Relaxed structures: β-AlIn0.5Ga0.5O3/β-Al0.75In0.5Ga0.75O3 on β-In0.5Ga1.5O3(010)

Each layer is strained to the substrate's lattice, and an alloy is one ordered cell. In a superlattice, the layers' middles were held while the interfaces relaxed.

Bulk beta-Al0.75In0.5Ga0.75O3, strained in its (010) plane (Al0.75In0.5Ga0.75O3), relaxed in r2SCAN:
{"group": "Pm", "cell": {"a": 5.914, "b": 3.065, "c": 12.618, "beta": 102.84}, "sites": [["Al", "1a", 0.7886, 0, 0.0841], ["Al", "1b", 0.2943, 0.5, 0.1458], ["Al", "1b", 0.7003, 0.5, 0.8566], ["Ga", "1a", 0.2087, 0, 0.9146], ["Ga", "1b", 0.2005, 0.5, 0.4028], ["Ga", "1b", 0.8009, 0.5, 0.5967], ["In", "1a", 0.3336, 0, 0.664], ["In", "1a", 0.6679, 0, 0.3338], ["O", "1a", 0.0966, 0, 0.1455], ["O", "1a", 0.26, 0, 0.4864], ["O", "1a", 0.4591, 0, 0.843], ["O", "1a", 0.5495, 0, 0.156], ["O", "1a", 0.7435, 0, 0.5127], ["O", "1a", 0.8921, 0, 0.8531], ["O", "1b", 0.0997, 0.5, 0.672], ["O", "1b", 0.2559, 0.5, 0.9969], ["O", "1b", 0.3987, 0.5, 0.3065], ["O", "1b", 0.6002, 0.5, 0.6919], ["O", "1b", 0.7477, 0.5, 0.0086], ["O", "1b", 0.9021, 0.5, 0.3291]]}

A superlattice of the two layers (25 Al, 17 Ga, 14 In and 84 O atoms), relaxed in r2SCAN:
140
Lattice="5.914 0 0 -2.8037 12.3026 0 0 0 21.3953" pbc="T T T"
Al 4.432 1.035 0.009
O 0.171 1.776 0
In 3.007 4.107 0.005
O 0.168 5.996 0.008
O 2.951 6.309 0.009
In 0.103 8.195 0.009
O 0.301 10.403 0.015
O 2.929 10.54 0.004
O 4.396 0.111 1.537
Al 1.339 1.774 1.53
O 1.496 3.767 1.535
O 4.413 4.042 1.533
Ga 0.055 4.958 1.534
Ga 3.059 7.344 1.539
O -1.299 8.267 1.543
O 1.614 8.528 1.527
Al 1.75 10.547 1.523
O -1.284 12.231 1.475
Ga -1.327 11.263 3.049
Al 4.431 1.03 3.068
O 0.17 1.775 3.06
O 2.81 1.911 3.056
In 3.012 4.105 3.064
O 0.171 5.986 3.067
O 2.953 6.306 3.067
In 0.113 8.178 3.067
O 0.353 10.377 3.071
O 2.886 10.504 3.063
O 4.398 0.106 4.598
Al 1.332 1.794 4.598
O 1.499 3.771 4.598
O 4.412 4.048 4.598
Ga 0.056 4.956 4.598
Ga 3.064 7.342 4.598
O -1.294 8.267 4.598
O 1.61 8.512 4.598
Al 1.74 10.538 4.598
O -1.282 12.264 4.598
Al 4.428 1.034 6.13
O 0.163 1.79 6.13
O 2.812 1.919 6.13
In 3.014 4.107 6.13
O 0.174 5.983 6.13
O 2.96 6.308 6.13
In 0.111 8.169 6.13
O 0.352 10.371 6.13
O 2.884 10.495 6.13
Ga -1.33 11.252 6.13
O 4.398 0.108 7.66
Al 1.331 1.788 7.662
O 1.497 3.766 7.663
O 4.413 4.042 7.664
Ga 0.055 4.955 7.662
Ga 3.065 7.342 7.661
O -1.294 8.266 7.661
O 1.612 8.512 7.663
Al 1.74 10.54 7.665
O -1.28 12.261 7.67
Al 4.43 1.03 9.192
O 0.17 1.773 9.199
O 2.81 1.909 9.205
In 3.011 4.103 9.194
O 0.171 5.986 9.192
O 2.954 6.305 9.191
In 0.115 8.176 9.192
O 0.354 10.375 9.189
O 2.886 10.502 9.197
Ga -1.326 11.257 9.214
O 4.395 0.108 10.721
Al 1.34 1.772 10.728
O 1.495 3.766 10.723
O 4.413 4.041 10.724
Ga 0.055 4.956 10.723
Ga 3.061 7.343 10.719
O -1.299 8.268 10.714
O 1.614 8.526 10.732
Al 1.75 10.545 10.736
O -1.283 12.229 10.784
Al 4.432 1.034 12.248
O 0.168 5.995 12.248
O 2.952 6.307 12.248
In 0.104 8.193 12.248
O 0.301 10.401 12.243
O 0.171 1.775 12.256
O 2.808 1.908 12.261
In 3.007 4.106 12.251
O 2.929 10.538 12.253
Al -1.328 11.265 12.269
O 4.393 0.109 13.773
Al 1.348 1.755 13.774
O 1.494 3.766 13.776
O 4.414 4.038 13.777
Ga 0.055 4.958 13.775
Ga 3.056 7.345 13.774
O -1.304 8.272 13.774
O 1.616 8.541 13.776
Al 1.763 10.551 13.779
O -1.285 12.194 13.781
Al 4.435 1.031 15.3
O 0.179 1.757 15.3
O 2.806 1.897 15.3
In 3.004 4.102 15.3
O 0.164 5.998 15.3
O 2.946 6.305 15.3
In 0.106 8.201 15.3
O 0.304 10.405 15.3
O 2.932 10.545 15.3
Al -1.324 11.272 15.3
O 4.394 0.11 16.824
Al 1.348 1.75 16.824
O 1.492 3.762 16.824
O 4.414 4.032 16.824
Ga 0.053 4.957 16.824
Ga 3.057 7.345 16.824
O -1.304 8.271 16.824
O 1.618 8.541 16.824
Al 1.762 10.553 16.824
O -1.284 12.192 16.824
O 0.178 1.758 18.349
O 2.806 1.898 18.348
In 3.005 4.103 18.349
O 0.165 5.999 18.348
O 2.931 10.545 18.348
Al -1.325 11.273 18.345
Al 4.434 1.03 18.351
O 2.946 6.309 18.351
In 0.105 8.2 18.35
O 0.304 10.406 18.351
O 4.394 0.109 19.878
Al 1.348 1.755 19.875
O 1.494 3.767 19.873
O 4.413 4.041 19.873
Ga 0.055 4.96 19.875
Ga 3.056 7.347 19.878
O -1.304 8.272 19.878
O 1.615 8.542 19.875
Al 1.763 10.552 19.872
O -1.286 12.194 19.867
O 2.808 1.909 21.39
Al -1.328 11.268 21.383
